Relaxed crystal structures

SrCd15O16 (Im-3m), relaxed in HSE06:
{"group": "Im-3m", "cell": {"a": 9.465}, "sites": [["Sr", "2a", 0, 0, 0], ["Cd", "6b", 0, 0.5, 0.5], ["Cd", "24h", 0, 0.2522, 0.2522], ["O", "8c", 0.25, 0.25, 0.25], ["O", "12d", 0.25, 0, 0.5], ["O", "12e", 0.2589, 0, 0]]}

Cd15NiO16 (Im-3m), relaxed in HSE06:
{"group": "Im-3m", "cell": {"a": 9.353}, "sites": [["Cd", "6b", 0, 0.5, 0.5], ["Cd", "24h", 0, 0.2476, 0.2476], ["Ni", "2a", 0, 0, 0], ["O", "8c", 0.25, 0.25, 0.25], ["O", "12d", 0.25, 0, 0.5], ["O", "12e", 0.2354, 0, 0]]}

RaCd15O16 (Im-3m), relaxed in HSE06:
{"group": "Im-3m", "cell": {"a": 9.553}, "sites": [["Ra", "2a", 0, 0, 0], ["Cd", "6b", 0, 0.5, 0.5], ["Cd", "24h", 0, 0.2549, 0.2549], ["O", "8c", 0.25, 0.25, 0.25], ["O", "12d", 0.25, 0, 0.5], ["O", "12e", 0.2703, 0, 0]]}

RaO (Fm-3m), no spin, relaxed in HSE06:
{"group": "Fm-3m", "cell": {"a": 5.712}, "sites": [["Ra", "4a", 0, 0, 0], ["O", "4b", 0.5, 0.5, 0.5]]}

Cd15MnO16 (Im-3m), relaxed in HSE06:
{"group": "Im-3m", "cell": {"a": 9.381}, "sites": [["Cd", "6b", 0, 0.5, 0.5], ["Cd", "24h", 0, 0.249, 0.249], ["Mn", "2a", 0, 0, 0], ["O", "8c", 0.25, 0.25, 0.25], ["O", "12d", 0.25, 0, 0.5], ["O", "12e", 0.2425, 0, 0]]}

Cd15BeO16 (Im-3m), no spin, relaxed in HSE06:
{"group": "Im-3m", "cell": {"a": 9.316}, "sites": [["Be", "2a", 0, 0, 0], ["Cd", "6b", 0, 0.5, 0.5], ["Cd", "24h", 0, 0.2456, 0.2456], ["O", "8c", 0.25, 0.25, 0.25], ["O", "12d", 0.25, 0, 0.5], ["O", "12e", 0.2217, 0, 0]]}

BaCd15O16 (Im-3m), relaxed in HSE06:
{"group": "Im-3m", "cell": {"a": 9.521}, "sites": [["Ba", "2a", 0, 0, 0], ["Cd", "6b", 0, 0.5, 0.5], ["Cd", "24h", 0, 0.254, 0.254], ["O", "8c", 0.25, 0.25, 0.25], ["O", "12d", 0.25, 0, 0.5], ["O", "12e", 0.2669, 0, 0]]}

CaCd15O16 (Im-3m), relaxed in HSE06:
{"group": "Im-3m", "cell": {"a": 9.42}, "sites": [["Ca", "2a", 0, 0, 0], ["Cd", "6b", 0, 0.5, 0.5], ["Cd", "24h", 0, 0.2506, 0.2506], ["O", "8c", 0.25, 0.25, 0.25], ["O", "12d", 0.25, 0, 0.5], ["O", "12e", 0.2511, 0, 0]]}

MgCd15O16 (Im-3m), relaxed in HSE06:
{"group": "Im-3m", "cell": {"a": 9.362}, "sites": [["Mg", "2a", 0, 0, 0], ["Cd", "6b", 0, 0.5, 0.5], ["Cd", "24h", 0, 0.2482, 0.2482], ["O", "8c", 0.25, 0.25, 0.25], ["O", "12d", 0.25, 0, 0.5], ["O", "12e", 0.2368, 0, 0]]}

Cd15ZnO16 (Im-3m), relaxed in HSE06:
{"group": "Im-3m", "cell": {"a": 9.364}, "sites": [["Cd", "6b", 0, 0.5, 0.5], ["Cd", "24h", 0, 0.2481, 0.2481], ["Zn", "2a", 0, 0, 0], ["O", "8c", 0.25, 0.25, 0.25], ["O", "12d", 0.25, 0, 0.5], ["O", "12e", 0.2383, 0, 0]]}
